Relaxed structures from a DFT study of Ni at the coincidence interface of Ru(0001) with β-Si3N4(0001)

They can include metastable forms and reference structures, such as a clean host or a free molecule. Learned potentials proposed many of the starting structures, and made any amorphous part.

A slab (N96NiRu150Si72), relaxed in r2SCAN with the first 67 atoms held:
319
Lattice="13.5215 0 0 -6.7608 11.71 0 0 0 35.77" pbc="T T F"
N 11.282 1.07 15.294
N 2.063 1.39 15.295
N 6.953 1.432 15.294
N 4.525 4.998 15.295
N 0.169 5.326 15.295
N 8.827 5.316 15.28
N -2.257 8.893 15.28
N 2.044 9.211 15.294
N 6.948 9.215 15.28
Si 5.221 1.648 15.429
Si -1.186 2.462 15.429
Si 9.543 3.704 15.356
Si -1.563 5.524 15.421
Si 5.563 6.399 15.421
Si 2.723 7.604 15.429
Si 5.194 9.401 15.356
Si -1.219 10.318 15.356
Si -4.003 11.5 15.421
N 4.496 0.027 15.486
N -2.228 3.9 15.486
N 4.488 7.787 15.486
N 9.013 0.001 16.692
Si 10.805 0.17 16.692
Si 7.971 1.469 16.692
N 8.974 2.833 16.679
N 2.252 3.904 16.69
Si 8.375 6.158 16.708
N -4.508 7.808 16.66
Si -2.761 8.08 16.708
Si 7.904 9.185 16.708
Si 1.502 10.075 16.692
N -0.181 10.261 16.679
N 4.724 10.329 16.679
Si 1.597 2.174 16.758
N -0.166 2.264 16.848
N 4.882 2.631 16.848
Si 4.079 4.202 16.758
Si 1.082 5.337 16.758
N 2.041 6.818 16.848
N -2.109 6.414 16.856
N 6.606 6.427 16.856
N -4.501 10.583 16.856
Ru -3.128 5.488 18.645
Ru 6.313 7.772 18.645
Ru -3.189 10.163 18.645
Ru 2.24 0.791 18.666
Ru -0.457 0.888 18.69
Ru 6.22 3.066 18.69
Ru 9.002 3.11 18.708
Ru 4.955 5.45 18.666
Ru 7.588 5.405 18.734
Ru -0.438 5.472 18.666
Ru -1.716 7.775 18.734
Ru 0.995 7.76 18.69
Ru -0.434 10.147 18.708
Ru -5.877 10.243 18.734
Ru 4.95 10.166 18.708
Ru 4.944 0.763 18.763
Ru 3.578 3.05 18.85
Ru -1.814 3.144 18.763
Ru 0.849 3.183 18.85
Ru 2.329 5.48 18.85
Ru -4.508 7.808 18.815
Ru 3.627 7.806 18.763
Ru 7.614 0.785 18.866
Ru 10.392 0.82 18.866
Ru 2.272 10.108 18.866
Ni -0.047 8.544 6.18
N 11.272 3.889 6.5
N 4.44 7.84 6.519
N -2.243 11.691 6.504
N 11.258 1.044 6.69
N 2.059 1.422 6.71
N 6.963 1.4 6.69
N 4.492 4.985 6.713
N 8.828 5.335 6.679
N 0.202 5.392 6.713
Si 2.61 7.624 6.684
N -1.903 8.729 6.739
N 1.707 9.075 6.736
N 6.95 9.233 6.705
Si -1.239 10.276 6.848
Si 5.38 1.451 6.943
Si 12.077 2.395 6.943
Si 9.568 3.937 6.927
Si 5.271 6.368 6.946
Si 5.362 9.232 6.948
Si 2.833 0.042 6.958
Si -1.38 5.33 6.971
Si 10.764 0.177 8.046
Si 7.97 1.412 8.042
Si 8.301 6.21 8.02
N -4.467 7.824 8.01
Si 7.978 9.231 8.034
N 2.255 11.697 8.047
Si 1.539 2.294 8.054
N 4.691 2.445 8.148
N -0.241 2.521 8.146
N 9.054 2.842 8.132
N 2.24 3.9 8.075
Si 3.993 4.104 8.05
Si 1.219 5.335 8.075
N 6.524 6.441 8.133
Si -2.707 7.967 8.067
Si 1.507 10.109 8.1
N 4.659 10.233 8.142
N -4.426 10.634 8.145
N -2.083 6.308 8.18
N 2.284 6.733 8.171
N -0.23 10.447 8.239
N 8.736 5.339 9.546
N 4.488 0.023 9.576
N 11.293 0.998 9.562
N 1.965 1.423 9.572
N 7.003 1.487 9.565
Si 5.244 1.636 9.623
Si -1.224 2.445 9.622
Si 9.481 3.736 9.6
N 11.259 3.892 9.556
N 4.537 4.904 9.573
N 0.233 5.36 9.586
Si -1.517 5.505 9.644
Si 5.547 6.353 9.612
Si 2.739 7.624 9.585
N 4.516 7.798 9.556
N -2.217 8.818 9.559
N 1.995 9.233 9.569
N 7.009 9.285 9.554
Si 5.241 9.418 9.604
Si -1.233 10.294 9.632
Si -4.033 11.545 9.625
N 9.01 0.001 11.008
Si 10.768 0.181 11.002
Si 7.973 1.432 11.002
Si 1.532 2.294 11.012
N -0.232 2.466 11.047
N 9.007 2.872 11.023
N 2.252 3.905 11.021
Si 4.008 4.093 11.012
Si 1.219 5.338 11.015
Si 8.293 6.197 10.99
N 6.534 6.368 11.043
N 2.252 6.774 11.04
N -4.507 7.809 10.987
Si -2.754 7.993 10.998
Si 7.976 9.237 10.994
Si 1.533 10.095 11.008
N -0.232 10.279 11.047
N 4.737 10.277 11.025
N -4.512 10.674 11.047
N 4.737 2.48 11.052
N -2.027 6.376 11.054
N 11.286 1.03 12.446
N 6.983 1.458 12.448
N 8.773 5.329 12.435
N -2.242 8.839 12.441
N 6.986 9.256 12.437
N 4.502 0.004 12.504
N 2.008 1.422 12.456
Si 5.221 1.62 12.501
Si -1.213 2.474 12.499
Si 9.512 3.722 12.464
N -2.251 3.907 12.496
N 4.524 4.938 12.458
N 0.225 5.359 12.46
Si -1.533 5.521 12.503
Si 5.546 6.378 12.493
Si 2.747 7.617 12.492
N 4.507 7.804 12.497
N 2.009 9.226 12.451
Si 5.223 9.417 12.466
Si -1.218 10.285 12.479
Si -4.014 11.527 12.498
N 9.013 0.001 13.914
Si 10.776 0.181 13.881
Si 7.975 1.438 13.881
Si 1.538 2.288 13.894
N -0.22 2.463 13.942
N 4.735 2.486 13.943
N 9.019 2.869 13.892
N 2.252 3.905 13.922
Si 4.011 4.096 13.894
Si 1.211 5.335 13.895
Si 8.295 6.195 13.87
N -2.032 6.382 13.942
N 6.539 6.375 13.938
N 2.242 6.766 13.941
N 9.012 7.807 13.891
Si -2.756 7.993 13.873
Si 7.974 9.235 13.871
Si 1.529 10.093 13.882
N -0.231 10.282 13.9
N 4.733 10.273 13.893
N -4.513 10.667 13.939
Ru 0.914 1.538 20.808
Ru 3.59 1.502 20.829
Ru 6.286 1.565 20.815
Ru 11.734 1.576 20.816
Ru -0.495 3.942 20.829
Ru 4.968 3.925 20.808
Ru 7.649 3.887 20.795
Ru 10.34 3.92 20.769
Ru 0.873 6.242 20.806
Ru 9.008 6.202 20.791
Ru 3.66 6.261 20.828
Ru -3.118 8.603 20.791
Ru -0.434 8.584 20.795
Ru 2.259 8.562 20.817
Ru 4.985 8.6 20.769
Ru 7.627 8.61 20.791
Ru -1.807 10.896 20.767
Ru 6.304 10.945 20.794
Ru 8.99 1.58 20.888
Ru 2.252 3.901 20.854
Ru -1.828 6.235 20.871
Ru 6.312 6.271 20.871
Ru -4.489 10.912 20.87
Ru 0.894 10.898 20.888
Ru 3.634 10.936 20.889
Ru 2.248 0.773 22.945
Ru 0.883 3.118 22.949
Ru 3.617 3.111 22.948
Ru -0.456 5.471 22.944
Ru 2.256 5.482 22.948
Ru 4.964 5.465 22.944
Ru 7.664 5.461 22.939
Ru 10.348 5.46 22.947
Ru -1.802 7.811 22.94
Ru 6.311 7.824 22.947
Ru -3.144 10.14 22.947
Ru 7.656 10.149 22.94
Ru 4.962 0.764 22.965
Ru 7.645 0.776 22.958
Ru 10.369 0.796 22.958
Ru 13.065 0.784 22.954
Ru 6.306 3.118 22.953
Ru 9.012 3.144 22.954
Ru 11.701 3.128 22.964
Ru 0.906 7.809 22.953
Ru 3.616 7.819 22.965
Ru 9.013 7.807 22.959
Ru -0.471 10.138 22.954
Ru 2.265 10.14 22.957
Ru 4.976 10.14 22.955
Ru 0.903 1.561 25.111
Ru 3.601 1.559 25.109
Ru 6.306 1.562 25.115
Ru 9.011 1.56 25.114
Ru 11.722 1.56 25.116
Ru -0.451 3.903 25.109
Ru 2.252 3.901 25.088
Ru 4.954 3.903 25.111
Ru 7.659 3.904 25.107
Ru 10.361 3.905 25.112
Ru -1.807 6.244 25.115
Ru 0.899 6.24 25.111
Ru 3.606 6.24 25.11
Ru 6.31 6.246 25.114
Ru 9.01 6.242 25.103
Ru -3.155 8.584 25.102
Ru -0.453 8.583 25.107
Ru 2.251 8.579 25.114
Ru 4.961 8.587 25.113
Ru 7.661 8.587 25.102
Ru -4.507 10.924 25.116
Ru -1.806 10.922 25.113
Ru 0.901 10.925 25.115
Ru 3.605 10.928 25.116
Ru 6.311 10.928 25.109
Ru -0.449 0.778 27.248
Ru 2.252 0.778 27.237
Ru 4.955 0.776 27.25
Ru 7.661 0.777 27.24
Ru 10.365 0.777 27.241
Ru 0.9 3.12 27.241
Ru 3.604 3.118 27.241
Ru 6.307 3.121 27.248
Ru 9.011 3.121 27.241
Ru -0.453 5.46 27.237
Ru 2.253 5.461 27.24
Ru 4.956 5.461 27.236
Ru 7.662 5.463 27.239
Ru 10.362 5.463 27.242
Ru -1.807 7.804 27.24
Ru 0.898 7.801 27.249
Ru 6.311 7.804 27.242
Ru -3.157 10.142 27.242
Ru -0.452 10.143 27.241
Ru 2.252 10.145 27.242
Ru 4.958 10.146 27.241
Ru 7.661 10.143 27.24
Ru 11.717 3.121 27.251
Ru 3.606 7.803 27.251
Ru 9.013 7.803 27.253
Ru 0.899 1.561 29.289
Ru 3.605 1.556 29.288
Ru 6.309 1.559 29.288
Ru 9.012 1.557 29.288
Ru 11.718 1.556 29.288
Ru -0.453 3.899 29.288
Ru 2.253 3.899 29.281
Ru 4.953 3.897 29.288
Ru 7.662 3.9 29.287
Ru 10.363 3.901 29.288
Ru -1.803 6.241 29.293
Ru 0.903 6.24 29.288
Ru 3.604 6.242 29.288
Ru 6.307 6.241 29.293
Ru 9.012 6.241 29.29
Ru -3.156 8.583 29.29
Ru -0.454 8.584 29.288
Ru 2.25 8.581 29.288
Ru 4.96 8.584 29.288
Ru 7.66 8.583 29.29
Ru -4.509 10.927 29.294
Ru -1.806 10.923 29.288
Ru 0.901 10.926 29.288
Ru 3.603 10.927 29.289
Ru 6.31 10.923 29.287

A slab (N96NiRu150Si72, net moment 0.1 μB), relaxed in r2SCAN with the first 67 atoms held:
319
Lattice="13.5215 0 0 -6.7608 11.71 0 0 0 35.77" pbc="T T F"
N 11.282 1.07 15.294
N 2.063 1.39 15.295
N 6.953 1.432 15.294
N 4.525 4.998 15.295
N 0.169 5.326 15.295
N 8.827 5.316 15.28
N -2.257 8.893 15.28
N 2.044 9.211 15.294
N 6.948 9.215 15.28
Si 5.221 1.648 15.429
Si -1.186 2.462 15.429
Si 9.543 3.704 15.356
Si -1.563 5.524 15.421
Si 5.563 6.399 15.421
Si 2.723 7.604 15.429
Si 5.194 9.401 15.356
Si -1.219 10.318 15.356
Si -4.003 11.5 15.421
N 4.496 0.027 15.486
N -2.228 3.9 15.486
N 4.488 7.787 15.486
N 9.013 0.001 16.692
Si 10.805 0.17 16.692
Si 7.971 1.469 16.692
N 8.974 2.833 16.679
N 2.252 3.904 16.69
Si 8.375 6.158 16.708
N -4.508 7.808 16.66
Si -2.761 8.08 16.708
Si 7.904 9.185 16.708
Si 1.502 10.075 16.692
N -0.181 10.261 16.679
N 4.724 10.329 16.679
Si 1.597 2.174 16.758
N -0.166 2.264 16.848
N 4.882 2.631 16.848
Si 4.079 4.202 16.758
Si 1.082 5.337 16.758
N 2.041 6.818 16.848
N -2.109 6.414 16.856
N 6.606 6.427 16.856
N -4.501 10.583 16.856
Ru -3.128 5.488 18.645
Ru 6.313 7.772 18.645
Ru -3.189 10.163 18.645
Ru 2.24 0.791 18.666
Ru -0.457 0.888 18.69
Ru 6.22 3.066 18.69
Ru 9.002 3.11 18.708
Ru 4.955 5.45 18.666
Ru 7.588 5.405 18.734
Ru -0.438 5.472 18.666
Ru -1.716 7.775 18.734
Ru 0.995 7.76 18.69
Ru -0.434 10.147 18.708
Ru -5.877 10.243 18.734
Ru 4.95 10.166 18.708
Ru 4.944 0.763 18.763
Ru 3.578 3.05 18.85
Ru -1.814 3.144 18.763
Ru 0.849 3.183 18.85
Ru 2.329 5.48 18.85
Ru -4.508 7.808 18.815
Ru 3.627 7.806 18.763
Ru 7.614 0.785 18.866
Ru 10.392 0.82 18.866
Ru 2.272 10.108 18.866
Ni -4.417 9.35 6.076
N 4.462 0.012 6.503
N 11.275 3.886 6.496
N 4.599 7.815 6.498
N 7.129 9.292 6.642
N 11.26 1.049 6.685
N 1.995 1.314 6.718
N 6.939 1.387 6.722
N 4.491 4.959 6.703
N 0.221 5.309 6.692
N 8.82 5.323 6.703
N -2.519 8.966 6.667
N 2.104 9.217 6.684
Si -4.131 11.511 6.742
Si 12.101 2.391 6.938
Si 9.58 3.926 6.937
Si -1.36 5.329 6.936
Si 5.34 6.291 6.943
Si 2.884 7.844 6.949
Si 5.508 9.273 6.887
Si -1.511 10.262 6.891
Si 5.348 1.417 6.959
Si 10.774 0.169 8.033
Si 7.969 1.401 8.045
Si 1.562 2.237 8.028
Si 1.235 5.303 8.038
Si 1.534 10.072 8.017
N 9.061 2.832 8.139
N 2.254 3.877 8.056
Si 3.997 4.07 8.055
Si 8.287 6.157 8.065
N -2.048 6.359 8.125
N 2.326 6.738 8.135
N 8.989 7.774 8.09
Si -2.795 7.976 8.074
N -0.274 10.221 8.081
N 4.782 10.233 8.105
N 2.254 11.681 8.062
N 4.695 2.438 8.165
N -0.231 2.511 8.152
N 6.528 6.416 8.158
Si 8.009 9.264 8.162
N -4.499 10.667 8.278
N -2.25 3.907 9.538
N 4.497 7.796 9.546
N -2.234 8.795 9.549
N 1.975 9.223 9.55
N 11.294 0.993 9.557
N 2.001 1.445 9.59
N 7.013 1.458 9.57
Si 5.253 1.618 9.625
Si -1.211 2.444 9.612
Si 9.498 3.718 9.608
N 4.53 4.9 9.572
N 8.738 5.313 9.572
N 0.255 5.381 9.56
Si -1.5 5.526 9.612
Si 5.53 6.344 9.626
Si 2.723 7.626 9.613
N 6.985 9.245 9.596
Si 5.235 9.41 9.607
Si -1.225 10.247 9.588
Si -4.017 11.568 9.64
N -2.233 11.705 9.565
Si 10.768 0.182 10.999
Si 7.979 1.419 11.006
Si 1.538 2.298 11.012
N -0.229 2.469 11.045
N 9.019 2.856 11.028
N 2.254 3.91 11.024
Si 4.009 4.083 11.013
Si 1.218 5.331 11.008
Si 8.29 6.191 11.004
N -2.02 6.373 11.036
N 6.528 6.366 11.046
N 2.247 6.77 11.044
N 9.013 7.804 11
Si -2.754 7.983 11.001
Si 7.985 9.244 11.025
Si 1.535 10.089 10.993
N -0.229 10.259 11.008
N 4.728 10.271 11.018
N 2.254 11.701 11.011
N 4.744 2.473 11.051
N -4.508 10.681 11.071
N 11.29 1.026 12.444
N 6.987 1.451 12.45
N 8.771 5.324 12.441
N -2.236 8.835 12.434
N 2.007 9.223 12.442
N 4.506 0.003 12.501
N 2.012 1.428 12.462
Si 5.225 1.618 12.502
Si -1.211 2.472 12.497
Si 9.514 3.716 12.468
N -2.251 3.905 12.491
N 4.524 4.934 12.457
N 0.224 5.356 12.453
Si -1.534 5.517 12.493
Si 5.544 6.373 12.499
Si 2.745 7.617 12.497
N 4.505 7.801 12.492
N 6.983 9.257 12.45
Si 5.22 9.416 12.467
Si -1.216 10.284 12.458
Si -4.014 11.531 12.508
N 9.014 -0.001 13.912
Si 10.776 0.182 13.881
Si 7.976 1.434 13.883
Si 1.537 2.289 13.897
N -0.221 2.465 13.941
N 4.737 2.485 13.943
N 9.02 2.866 13.894
N 2.252 3.906 13.923
Si 4.01 4.094 13.896
Si 1.208 5.333 13.894
Si 8.297 6.195 13.874
N -2.03 6.38 13.935
N 6.539 6.375 13.938
N 2.24 6.766 13.94
N -4.507 7.808 13.891
Si -2.751 7.993 13.872
Si 7.977 9.236 13.88
Si 1.529 10.091 13.879
N -0.232 10.279 13.887
N 4.73 10.271 13.891
N -4.511 10.667 13.947
Ru 0.914 1.538 20.808
Ru 3.59 1.502 20.829
Ru 6.286 1.565 20.815
Ru 11.733 1.576 20.816
Ru -0.495 3.942 20.829
Ru 4.968 3.925 20.808
Ru 7.649 3.887 20.795
Ru 10.34 3.92 20.768
Ru 0.873 6.242 20.806
Ru 9.008 6.202 20.791
Ru 3.66 6.261 20.828
Ru -3.117 8.603 20.791
Ru -0.434 8.584 20.795
Ru 2.259 8.562 20.817
Ru 4.985 8.6 20.769
Ru 7.627 8.61 20.791
Ru -1.807 10.896 20.767
Ru 6.304 10.945 20.794
Ru 8.991 1.58 20.888
Ru 2.252 3.902 20.854
Ru -1.828 6.235 20.871
Ru 6.312 6.271 20.871
Ru -4.489 10.912 20.87
Ru 0.894 10.898 20.888
Ru 3.634 10.936 20.889
Ru 2.248 0.774 22.945
Ru 0.883 3.118 22.949
Ru 3.617 3.111 22.948
Ru -0.456 5.471 22.944
Ru 2.256 5.482 22.948
Ru 4.964 5.465 22.944
Ru 7.664 5.461 22.939
Ru 10.348 5.46 22.947
Ru -1.802 7.811 22.941
Ru 6.311 7.824 22.947
Ru -3.144 10.14 22.947
Ru 7.656 10.149 22.94
Ru 4.962 0.764 22.965
Ru 7.645 0.776 22.958
Ru 10.369 0.796 22.958
Ru 13.065 0.784 22.954
Ru 6.306 3.118 22.953
Ru 9.012 3.144 22.954
Ru 11.701 3.128 22.964
Ru 0.906 7.809 22.953
Ru 3.616 7.819 22.965
Ru 9.013 7.807 22.959
Ru -0.471 10.138 22.955
Ru 2.265 10.14 22.957
Ru 4.976 10.14 22.955
Ru 0.903 1.561 25.111
Ru 3.601 1.559 25.109
Ru 6.306 1.562 25.115
Ru 9.011 1.56 25.114
Ru 11.722 1.56 25.115
Ru -0.451 3.903 25.109
Ru 2.252 3.901 25.088
Ru 4.954 3.903 25.111
Ru 7.659 3.904 25.107
Ru 10.361 3.905 25.112
Ru -1.807 6.244 25.115
Ru 0.899 6.24 25.111
Ru 3.606 6.24 25.11
Ru 6.31 6.246 25.114
Ru 9.01 6.242 25.103
Ru -3.155 8.584 25.102
Ru -0.453 8.583 25.107
Ru 2.251 8.579 25.114
Ru 4.961 8.587 25.113
Ru 7.661 8.587 25.102
Ru -4.507 10.924 25.116
Ru -1.806 10.922 25.113
Ru 0.901 10.925 25.115
Ru 3.605 10.928 25.116
Ru 6.311 10.928 25.109
Ru -0.449 0.777 27.248
Ru 2.252 0.778 27.237
Ru 4.955 0.776 27.25
Ru 7.661 0.777 27.24
Ru 10.365 0.777 27.241
Ru 0.9 3.12 27.241
Ru 3.604 3.118 27.241
Ru 6.307 3.121 27.248
Ru 9.011 3.121 27.241
Ru -0.453 5.46 27.237
Ru 2.253 5.461 27.24
Ru 4.956 5.461 27.236
Ru 7.662 5.463 27.239
Ru 10.362 5.463 27.242
Ru -1.807 7.804 27.24
Ru 0.898 7.801 27.249
Ru 6.311 7.804 27.242
Ru -3.157 10.142 27.242
Ru -0.452 10.143 27.241
Ru 2.252 10.145 27.242
Ru 4.958 10.146 27.241
Ru 7.661 10.143 27.24
Ru 11.717 3.121 27.251
Ru 3.606 7.803 27.251
Ru 9.013 7.803 27.253
Ru 0.899 1.561 29.289
Ru 3.605 1.556 29.288
Ru 6.309 1.559 29.288
Ru 9.012 1.557 29.288
Ru 11.719 1.556 29.288
Ru -0.453 3.899 29.288
Ru 2.253 3.899 29.281
Ru 4.953 3.897 29.288
Ru 7.662 3.9 29.287
Ru 10.363 3.901 29.288
Ru -1.803 6.241 29.293
Ru 0.903 6.24 29.288
Ru 3.604 6.242 29.288
Ru 6.307 6.241 29.293
Ru 9.012 6.241 29.29
Ru -3.156 8.583 29.29
Ru -0.454 8.584 29.288
Ru 2.25 8.581 29.288
Ru 4.96 8.584 29.288
Ru 7.66 8.583 29.29
Ru -4.509 10.927 29.294
Ru -1.806 10.923 29.288
Ru 0.901 10.926 29.288
Ru 3.603 10.927 29.289
Ru 6.31 10.923 29.287
